Relaxed crystal structures

Na2InAlSe4 (I-4), relaxed in r2SCAN+rVV10:
{"group": "I-4", "cell": {"a": 6.715, "c": 9.737}, "sites": [["Na", "2a", 0, 0, 0], ["Na", "2c", 0, 0.5, 0.25], ["In", "2b", 0, 0, 0.5], ["Al", "2d", 0, 0.5, 0.75], ["Se", "8g", 0.2037, 0.2643, 0.6325]]}

LiCd2InSe4 (I-42m), relaxed in r2SCAN+rVV10:
{"group": "I-42m", "cell": {"a": 6.03, "c": 11.925}, "sites": [["In", "2a", 0, 0, 0], ["Li", "2b", 0, 0, 0.5], ["Cd", "4d", 0, 0.5, 0.25], ["Se", "8i", 0.2543, 0.2543, 0.1193]]}

CuCd2InSe4 (I-4), relaxed in r2SCAN+rVV10:
{"group": "I-4", "cell": {"a": 5.956, "c": 11.824}, "sites": [["Cd", "2a", 0, 0, 0], ["Cd", "2c", 0, 0.5, 0.25], ["In", "2b", 0, 0, 0.5], ["Cu", "2d", 0, 0.5, 0.75], ["Se", "8g", 0.2296, 0.2638, 0.632]]}

Cd2AuInSe4 (I-4), relaxed in r2SCAN+rVV10:
{"group": "I-4", "cell": {"a": 6.045, "c": 12.167}, "sites": [["Cd", "2a", 0, 0, 0], ["Cd", "2c", 0, 0.5, 0.25], ["In", "2b", 0, 0, 0.5], ["Au", "2d", 0, 0.5, 0.75], ["Se", "8g", 0.2437, 0.2496, 0.6255]]}

AgCd2InSe4 (P-42c), relaxed in r2SCAN+rVV10:
{"group": "P-42c", "cell": {"a": 6.056, "c": 12.207}, "sites": [["Ag", "2e", 0, 0, 0], ["Cd", "2f", 0.5, 0.5, 0], ["In", "2b", 0.5, 0, 0.25], ["Cd", "2d", 0, 0.5, 0.25], ["Se", "8n", 0.252, 0.2444, 0.1255]]}

AgCd2InSe4 (Pc), relaxed in r2SCAN+rVV10:
{"group": "Pn", "cell": {"a": 8.543, "b": 7.45, "c": 7.042, "beta": 90.02}, "sites": [["Ag", "2a", 0.25, 0.3345, 0], ["Cd", "2a", 0.7471, 0.3267, -0.0068], ["Cd", "2a", -0.0007, 0.8409, -0.0099], ["In", "2a", -0.001, 0.1668, 0.4909], ["Se", "2a", 0.2466, 0.336, 0.3727], ["Se", "2a", 0.7514, 0.3329, 0.3694], ["Se", "2a", -0.0042, 0.8399, 0.3668], ["Se", "2a", 0.0014, 0.1722, 0.8597]]}

LiCd2InSe4 (Pc), relaxed in r2SCAN+rVV10:
{"group": "Pn", "cell": {"a": 8.471, "b": 7.363, "c": 6.937, "beta": 90.1}, "sites": [["Li", "2a", 0.25, 0.3329, 0], ["Cd", "2a", 0.7476, 0.3303, -0.0006], ["Cd", "2a", -0.0018, 0.8394, -0.0023], ["In", "2a", -0.0013, 0.1677, 0.4986], ["Se", "2a", 0.2454, 0.3323, 0.3635], ["Se", "2a", 0.7511, 0.3427, 0.3814], ["Se", "2a", -0.011, 0.8352, 0.38], ["Se", "2a", 0.0084, 0.1772, 0.8723]]}
